Relaxed structures: P6/mmm AlB2(0001) on P63/mmc Ti3AlC2(0001)

1 cell of AlB2(0001) on 1 of Ti3AlC2(0001), with [2-1-10] along [11-20]; the film is strained by +2.6% and +2.6% in the plane and +0.1% along its normal. The learned potential PET-MAD placed the film on the substrate, for up to three pairs of terminations. DFT then relaxed up to 6 Å on each side of the interface, with the rest of the substrate held and the rest of the film rigid, and the same atoms of each slab alone.

The interface (6 Al, 8 B, 4 C and 6 Ti atoms), relaxed in r2SCAN+rVV10:
24
Lattice="3.0669 0 0 -1.5335 2.6561 0 0 0 43.2" pbc="T T F"
Al -1.53 2.655 6.875
Ti -0.001 1.77 9.114
C 1.533 0.884 10.203
Ti 3.065 0 11.483
C 0 1.771 12.772
Ti 1.534 0.885 13.85
Al 0 0 16.131
Ti 1.534 0.885 18.411
C -0.003 1.772 19.475
Ti 3.062 0.001 20.795
C 1.53 0.885 22.022
Ti -0.003 1.77 23.166
B 1.534 0.88 24.942
B 1.533 2.652 24.898
Al -0.003 1.764 26.491
B 1.521 0.877 28.152
B 1.526 2.645 28.153
Al -0.014 1.758 29.783
B 1.52 0.872 31.416
B 1.52 2.643 31.416
Al -0.016 1.762 33.037
B 1.527 0.877 34.64
B 1.528 2.646 34.639
Al -0.008 1.767 36.366

The strained slab of P6/mmm AlB2(0001) alone (4 Al and 8 B atoms), relaxed in r2SCAN+rVV10:
12
Lattice="3.0669 0 0 -1.5335 2.6561 0 0 0 25.6" pbc="T T F"
B 0.017 0.078 7.116
B 1.589 0.941 7.116
Al 0.033 1.832 8.555
B 1.517 0.872 10.328
B 1.521 2.64 10.328
Al -0.024 1.746 11.931
B 1.51 0.86 13.564
B 1.51 2.631 13.564
Al -0.027 1.75 15.185
B 1.517 0.865 16.787
B 1.518 2.634 16.787
Al -0.018 1.755 18.513
